Relaxed structures from a DFT study of CH2NH2 adsorbed on Si-terminated PtSi(011) (axes b < a < c)

They can include metastable forms and reference structures, such as a clean host or a free molecule. Learned potentials proposed many of the starting structures, and made any amorphous part.

A slab (CH4NPt48Si48), relaxed in rev-vdW-DF2 with the first 48 atoms held:
102
Lattice="13.2958 0 0 -5.9615 11.8844 0 0 0 25" pbc="T T F"
Si 6.135 1.099 6
Si 12.101 1.52 6
Si 1.321 4.07 6
Si 7.286 4.491 6
Si -3.494 7.041 6
Si 2.472 7.462 6
Si 4.988 10.012 6
Si -2.342 10.433 6
Pt 3.877 0.831 6.859
Pt 8.06 2.352 6.859
Pt -0.938 3.802 6.859
Pt 3.245 5.323 6.859
Pt 7.544 6.773 6.859
Pt -1.569 8.294 6.859
Pt 2.729 9.744 6.859
Pt 6.912 11.265 6.859
Pt 10.164 0.376 7.21
Pt 1.167 1.826 7.21
Pt 5.35 3.347 7.21
Pt 9.648 4.797 7.21
Pt 0.535 6.318 7.21
Pt 4.834 7.768 7.21
Pt -4.279 9.289 7.21
Pt 0.019 10.739 7.21
Si 7.906 0.108 8.069
Si 10.422 2.658 8.069
Si 3.091 3.079 8.069
Si 5.607 5.629 8.069
Si -1.723 6.051 8.069
Si 0.793 8.601 8.069
Si 6.758 9.022 8.069
Si -4.021 11.572 8.069
Si 4.608 0.151 9.099
Si 7.124 2.701 9.099
Si -0.206 3.122 9.099
Si 2.31 5.672 9.099
Si 8.275 6.093 9.099
Si -2.505 8.643 9.099
Si 3.461 9.065 9.099
Si 5.977 11.615 9.099
Pt 0.567 0.984 9.958
Pt 4.866 2.433 9.958
Pt 9.049 3.955 9.958
Pt 0.051 5.405 9.958
Pt 4.234 6.926 9.958
Pt 8.533 8.376 9.958
Pt -0.58 9.897 9.958
Pt 3.719 11.347 9.958
Pt 6.937 0.501 10.241
Pt 11.171 1.956 10.298
Pt 2.139 3.447 10.267
Pt 6.36 4.937 10.265
Pt -2.673 6.417 10.271
Pt 1.532 7.896 10.268
Pt 5.813 9.381 10.262
Pt -3.272 10.875 10.264
Si 1.72 10.221 10.984
Si 2.831 1.301 11.12
Si 8.94 1.648 11.13
Si -1.968 4.272 11.131
Si 4.133 4.6 11.129
Si 6.525 7.236 11.117
Si 7.794 10.553 11.133
Si -0.694 7.571 11.17
Si -0.48 1.218 12.308
Si 5.516 1.665 12.27
Si 8.072 4.197 12.293
Si 0.699 4.617 12.306
Si 3.253 7.097 12.265
Si 9.238 7.596 12.306
Si -1.628 10.136 12.283
Si 4.406 10.537 12.275
Pt 0.381 11.343 12.901
Pt 1.522 2.427 13.036
Pt 5.228 8.346 13.031
Pt 2.452 9.275 13.007
Pt 5.739 3.945 13.051
Pt 10.047 5.429 13.063
Pt 0.902 6.895 13.12
Pt -3.917 9.895 13.075
Pt 3.561 0.435 13.201
Pt 10.478 0.902 13.179
Pt 7.84 1.909 13.219
Pt -1.274 3.37 13.215
Pt 3.025 4.849 13.217
Pt 7.265 6.358 13.195
Pt 6.686 10.814 13.222
Pt -1.742 7.898 13.322
Si 0.289 9.184 14.059
Si 2.519 11.536 14.073
Si 1.28 0.195 14.176
Si 3.813 2.708 14.181
Si 9.754 3.153 14.194
Si -1.006 5.664 14.197
Si 4.98 6.097 14.166
Si 7.475 8.641 14.17
N 0.801 10.068 15.859
C 2.121 10.83 15.859
H 0.035 10.735 16.027
H 2.907 10.124 16.158
H 0.791 9.389 16.631
H 2.057 11.632 16.61

A slab (CH4NPt48Si48), relaxed in rev-vdW-DF2 with the first 48 atoms held:
102
Lattice="13.2958 0 0 -5.9615 11.8844 0 0 0 25" pbc="T T F"
Si 6.135 1.099 6
Si 12.101 1.52 6
Si 1.321 4.07 6
Si 7.286 4.491 6
Si -3.494 7.041 6
Si 2.472 7.462 6
Si 4.988 10.012 6
Si -2.342 10.433 6
Pt 3.877 0.831 6.859
Pt 8.06 2.352 6.859
Pt -0.938 3.802 6.859
Pt 3.245 5.323 6.859
Pt 7.544 6.773 6.859
Pt -1.569 8.294 6.859
Pt 2.729 9.744 6.859
Pt 6.912 11.265 6.859
Pt 10.164 0.376 7.21
Pt 1.167 1.826 7.21
Pt 5.35 3.347 7.21
Pt 9.648 4.797 7.21
Pt 0.535 6.318 7.21
Pt 4.834 7.768 7.21
Pt -4.279 9.289 7.21
Pt 0.019 10.739 7.21
Si 7.906 0.108 8.069
Si 10.422 2.658 8.069
Si 3.091 3.079 8.069
Si 5.607 5.629 8.069
Si -1.723 6.051 8.069
Si 0.793 8.601 8.069
Si 6.758 9.022 8.069
Si -4.021 11.572 8.069
Si 4.608 0.151 9.099
Si 7.124 2.701 9.099
Si -0.206 3.122 9.099
Si 2.31 5.672 9.099
Si 8.275 6.093 9.099
Si -2.505 8.643 9.099
Si 3.461 9.065 9.099
Si 5.977 11.615 9.099
Pt 0.567 0.984 9.958
Pt 4.866 2.433 9.958
Pt 9.049 3.955 9.958
Pt 0.051 5.405 9.958
Pt 4.234 6.926 9.958
Pt 8.533 8.376 9.958
Pt -0.58 9.897 9.958
Pt 3.719 11.347 9.958
Pt 6.951 0.473 10.265
Pt 11.173 1.971 10.263
Pt 2.137 3.448 10.265
Pt 6.36 4.941 10.267
Pt -2.678 6.417 10.264
Pt 1.544 7.913 10.268
Pt 5.804 9.386 10.265
Pt -3.259 10.877 10.267
Si 2.857 1.302 11.106
Si 8.941 1.641 11.119
Si -1.973 4.274 11.123
Si 4.128 4.614 11.124
Si 6.511 7.243 11.123
Si -0.691 7.585 11.12
Si 1.692 10.216 11.119
Si 7.802 10.548 11.099
Si -0.45 1.228 12.291
Si 5.53 1.655 12.286
Si 8.042 4.202 12.291
Si 0.71 4.621 12.283
Si 3.217 7.168 12.291
Si 9.183 7.598 12.296
Si -1.607 10.149 12.288
Si 4.366 10.561 12.281
Pt 1.534 2.423 13.024
Pt 10.021 5.41 13.044
Pt 0.89 6.932 13.047
Pt 5.193 8.373 13.038
Pt 0.379 11.347 13.043
Pt 10.531 0.981 13.056
Pt 5.718 3.961 13.055
Pt -3.931 9.902 13.092
Pt 3.575 0.442 13.206
Pt 7.831 1.902 13.196
Pt -1.244 3.403 13.208
Pt 3.008 4.872 13.2
Pt 7.232 6.374 13.208
Pt -1.808 7.862 13.198
Pt 2.413 9.345 13.201
Pt 6.679 10.809 13.166
Si 1.295 0.185 14.127
Si 3.804 2.715 14.139
Si 9.769 3.146 14.166
Si -1.011 5.702 14.158
Si 4.949 6.118 14.169
Si 7.464 8.664 14.155
Si 0.134 9.094 14.169
Si 2.653 11.633 14.161
C 0.971 0.399 16.03
H -0.069 0.745 16.138
H 1.771 2.26 16.434
H -4.932 11.268 16.455
H 2.841 1.016 16.671
N 1.858 1.289 16.742

A slab (CH4NPt48Si48), relaxed in rev-vdW-DF2 with the first 48 atoms held:
102
Lattice="13.2958 0 0 -5.9615 11.8844 0 0 0 25" pbc="T T F"
Si 6.135 1.099 6
Si 12.101 1.52 6
Si 1.321 4.07 6
Si 7.286 4.491 6
Si -3.494 7.041 6
Si 2.472 7.462 6
Si 4.988 10.012 6
Si -2.342 10.433 6
Pt 3.877 0.831 6.859
Pt 8.06 2.352 6.859
Pt -0.938 3.802 6.859
Pt 3.245 5.323 6.859
Pt 7.544 6.773 6.859
Pt -1.569 8.294 6.859
Pt 2.729 9.744 6.859
Pt 6.912 11.265 6.859
Pt 10.164 0.376 7.21
Pt 1.167 1.826 7.21
Pt 5.35 3.347 7.21
Pt 9.648 4.797 7.21
Pt 0.535 6.318 7.21
Pt 4.834 7.768 7.21
Pt -4.279 9.289 7.21
Pt 0.019 10.739 7.21
Si 7.906 0.108 8.069
Si 10.422 2.658 8.069
Si 3.091 3.079 8.069
Si 5.607 5.629 8.069
Si -1.723 6.051 8.069
Si 0.793 8.601 8.069
Si 6.758 9.022 8.069
Si -4.021 11.572 8.069
Si 4.608 0.151 9.099
Si 7.124 2.701 9.099
Si -0.206 3.122 9.099
Si 2.31 5.672 9.099
Si 8.275 6.093 9.099
Si -2.505 8.643 9.099
Si 3.461 9.065 9.099
Si 5.977 11.615 9.099
Pt 0.567 0.984 9.958
Pt 4.866 2.433 9.958
Pt 9.049 3.955 9.958
Pt 0.051 5.405 9.958
Pt 4.234 6.926 9.958
Pt 8.533 8.376 9.958
Pt -0.58 9.897 9.958
Pt 3.719 11.347 9.958
Pt 2.122 3.425 10.232
Pt 1.547 7.918 10.249
Pt 6.954 0.478 10.266
Pt 11.177 1.972 10.266
Pt 6.35 4.94 10.282
Pt -2.676 6.413 10.262
Pt 5.807 9.387 10.268
Pt -3.266 10.882 10.259
Si 2.852 1.298 11.115
Si 8.947 1.641 11.121
Si -1.965 4.273 11.125
Si 4.093 4.604 11.118
Si 6.536 7.242 11.117
Si -0.692 7.59 11.11
Si 1.7 10.217 11.125
Si 7.799 10.559 11.121
Si -0.429 1.235 12.294
Si 5.549 1.66 12.282
Si 8.05 4.214 12.28
Si 0.74 4.619 12.288
Si 3.245 7.186 12.283
Si 9.22 7.611 12.277
Si -1.566 10.144 12.289
Si 4.39 10.571 12.284
Pt 10.539 0.996 13.045
Pt 1.57 2.434 13.021
Pt 10.032 5.411 13.045
Pt 0.913 6.95 12.99
Pt 5.233 8.377 13.041
Pt -3.895 9.918 13.044
Pt 0.414 11.355 13.045
Pt 5.748 3.958 13.113
Pt 3.595 0.427 13.193
Pt 7.848 1.928 13.205
Pt -1.223 3.407 13.206
Pt 3.085 4.89 13.231
Pt 7.298 6.4 13.227
Pt -1.79 7.858 13.2
Pt 2.44 9.349 13.212
Pt 6.691 10.824 13.204
Si -0.979 5.708 14.146
Si 5.06 6.154 14.104
Si 1.306 0.182 14.164
Si 3.874 2.679 14.154
Si 9.792 3.165 14.168
Si 7.515 8.685 14.166
Si 0.156 9.091 14.175
Si 2.675 11.649 14.165
H 2.221 6.391 15.495
N 2.885 5.613 15.564
C 4.269 6.078 15.853
H 2.53 4.93 16.239
H 4.8 5.297 16.418
H 4.3 7.012 16.432

A slab (CH4NPt48Si48), relaxed in rev-vdW-DF2 with the first 48 atoms held:
102
Lattice="13.2958 0 0 -5.9615 11.8844 0 0 0 25" pbc="T T F"
Si 6.135 1.099 6
Si 12.101 1.52 6
Si 1.321 4.07 6
Si 7.286 4.491 6
Si -3.494 7.041 6
Si 2.472 7.462 6
Si 4.988 10.012 6
Si -2.342 10.433 6
Pt 3.877 0.831 6.859
Pt 8.06 2.352 6.859
Pt -0.938 3.802 6.859
Pt 3.245 5.323 6.859
Pt 7.544 6.773 6.859
Pt -1.569 8.294 6.859
Pt 2.729 9.744 6.859
Pt 6.912 11.265 6.859
Pt 10.164 0.376 7.21
Pt 1.167 1.826 7.21
Pt 5.35 3.347 7.21
Pt 9.648 4.797 7.21
Pt 0.535 6.318 7.21
Pt 4.834 7.768 7.21
Pt -4.279 9.289 7.21
Pt 0.019 10.739 7.21
Si 7.906 0.108 8.069
Si 10.422 2.658 8.069
Si 3.091 3.079 8.069
Si 5.607 5.629 8.069
Si -1.723 6.051 8.069
Si 0.793 8.601 8.069
Si 6.758 9.022 8.069
Si -4.021 11.572 8.069
Si 4.608 0.151 9.099
Si 7.124 2.701 9.099
Si -0.206 3.122 9.099
Si 2.31 5.672 9.099
Si 8.275 6.093 9.099
Si -2.505 8.643 9.099
Si 3.461 9.065 9.099
Si 5.977 11.615 9.099
Pt 0.567 0.984 9.958
Pt 4.866 2.433 9.958
Pt 9.049 3.955 9.958
Pt 0.051 5.405 9.958
Pt 4.234 6.926 9.958
Pt 8.533 8.376 9.958
Pt -0.58 9.897 9.958
Pt 3.719 11.347 9.958
Pt 1.577 7.917 10.232
Pt 6.942 0.46 10.296
Pt 11.173 1.973 10.272
Pt 2.133 3.438 10.262
Pt 6.364 4.942 10.266
Pt -2.685 6.399 10.269
Pt 5.802 9.384 10.267
Pt -3.278 10.886 10.264
Si -0.693 7.606 10.992
Si 2.842 1.3 11.131
Si 8.94 1.637 11.132
Si 4.136 4.597 11.118
Si 6.504 7.242 11.127
Si 1.706 10.214 11.136
Si 7.782 10.562 11.118
Si -1.975 4.261 11.159
Si -0.442 1.253 12.303
Si 5.549 1.596 12.311
Si 8.063 4.172 12.303
Si 0.73 4.574 12.3
Si 3.27 7.157 12.271
Si 9.142 7.569 12.264
Si -1.618 10.151 12.267
Si 4.374 10.569 12.296
Pt 0.928 6.907 12.863
Pt 5.738 3.927 13.033
Pt -1.85 7.836 13.04
Pt -3.939 9.893 13.031
Pt 10.55 1.005 13.056
Pt 1.544 2.417 13.077
Pt 10.012 5.377 13.123
Pt 5.208 8.376 13.06
Pt 3.57 0.424 13.219
Pt 7.829 1.855 13.222
Pt 3.039 4.852 13.2
Pt 7.236 6.356 13.208
Pt 2.433 9.345 13.228
Pt 6.671 10.824 13.2
Pt 0.343 11.258 13.194
Pt -1.219 3.462 13.305
Si 0.134 8.868 14.031
Si -0.966 5.842 14.101
Si 1.278 0.157 14.174
Si 3.843 2.711 14.176
Si 9.763 3.131 14.189
Si 4.963 6.097 14.171
Si 7.467 8.662 14.171
Si 2.692 11.619 14.197
C -0.402 6.492 15.862
N -0.241 8.014 15.864
H 0.581 6.066 16.104
H -1.123 8.44 16.178
H 0.484 8.283 16.544
H -1.114 6.223 16.657

A slab (CH4NPt48Si48), relaxed in rev-vdW-DF2 with the first 48 atoms held:
102
Lattice="13.2958 0 0 -5.9615 11.8844 0 0 0 25" pbc="T T F"
Si 6.135 1.099 6
Si 12.101 1.52 6
Si 1.321 4.07 6
Si 7.286 4.491 6
Si -3.494 7.041 6
Si 2.472 7.462 6
Si 4.988 10.012 6
Si -2.342 10.433 6
Pt 3.877 0.831 6.859
Pt 8.06 2.352 6.859
Pt -0.938 3.802 6.859
Pt 3.245 5.323 6.859
Pt 7.544 6.773 6.859
Pt -1.569 8.294 6.859
Pt 2.729 9.744 6.859
Pt 6.912 11.265 6.859
Pt 10.164 0.376 7.21
Pt 1.167 1.826 7.21
Pt 5.35 3.347 7.21
Pt 9.648 4.797 7.21
Pt 0.535 6.318 7.21
Pt 4.834 7.768 7.21
Pt -4.279 9.289 7.21
Pt 0.019 10.739 7.21
Si 7.906 0.108 8.069
Si 10.422 2.658 8.069
Si 3.091 3.079 8.069
Si 5.607 5.629 8.069
Si -1.723 6.051 8.069
Si 0.793 8.601 8.069
Si 6.758 9.022 8.069
Si -4.021 11.572 8.069
Si 4.608 0.151 9.099
Si 7.124 2.701 9.099
Si -0.206 3.122 9.099
Si 2.31 5.672 9.099
Si 8.275 6.093 9.099
Si -2.505 8.643 9.099
Si 3.461 9.065 9.099
Si 5.977 11.615 9.099
Pt 0.567 0.984 9.958
Pt 4.866 2.433 9.958
Pt 9.049 3.955 9.958
Pt 0.051 5.405 9.958
Pt 4.234 6.926 9.958
Pt 8.533 8.376 9.958
Pt -0.58 9.897 9.958
Pt 3.719 11.347 9.958
Pt 6.951 0.472 10.265
Pt 11.185 1.964 10.267
Pt 2.136 3.445 10.264
Pt 6.358 4.943 10.263
Pt -2.677 6.418 10.267
Pt 1.546 7.913 10.266
Pt 5.803 9.388 10.264
Pt -3.271 10.885 10.267
Si 2.839 1.303 11.118
Si 8.949 1.636 11.093
Si -1.961 4.273 11.112
Si 4.127 4.613 11.119
Si 6.508 7.246 11.123
Si -0.686 7.585 11.124
Si 1.697 10.214 11.124
Si 7.791 10.556 11.12
Si -0.458 1.237 12.286
Si 5.511 1.649 12.279
Si 8.033 4.202 12.291
Si 0.716 4.628 12.288
Si 3.228 7.176 12.291
Si 9.194 7.589 12.286
Si -1.597 10.137 12.29
Si 4.366 10.571 12.297
Pt 1.529 2.433 13.042
Pt 10.018 5.391 13.04
Pt 5.205 8.384 13.045
Pt -3.924 9.903 13.045
Pt 0.376 11.344 13.038
Pt 10.514 0.994 13.09
Pt 5.717 3.953 13.054
Pt 0.905 6.935 13.052
Pt 3.562 0.432 13.201
Pt 7.824 1.896 13.158
Pt -1.233 3.413 13.206
Pt 3.018 4.874 13.196
Pt 7.237 6.375 13.207
Pt -1.806 7.841 13.2
Pt 2.417 9.348 13.211
Pt 6.673 10.836 13.197
Si 9.776 3.148 14.128
Si 2.648 11.644 14.15
Si 1.281 0.182 14.169
Si 3.801 2.721 14.162
Si -1.002 5.691 14.152
Si 4.955 6.117 14.165
Si 7.471 8.675 14.152
Si 0.134 9.088 14.17
C 9.505 3.263 16.047
H 8.514 3.705 16.228
H 10.26 3.987 16.397
H 8.892 1.354 16.558
H 10.535 1.559 16.602
N 9.638 2.021 16.771
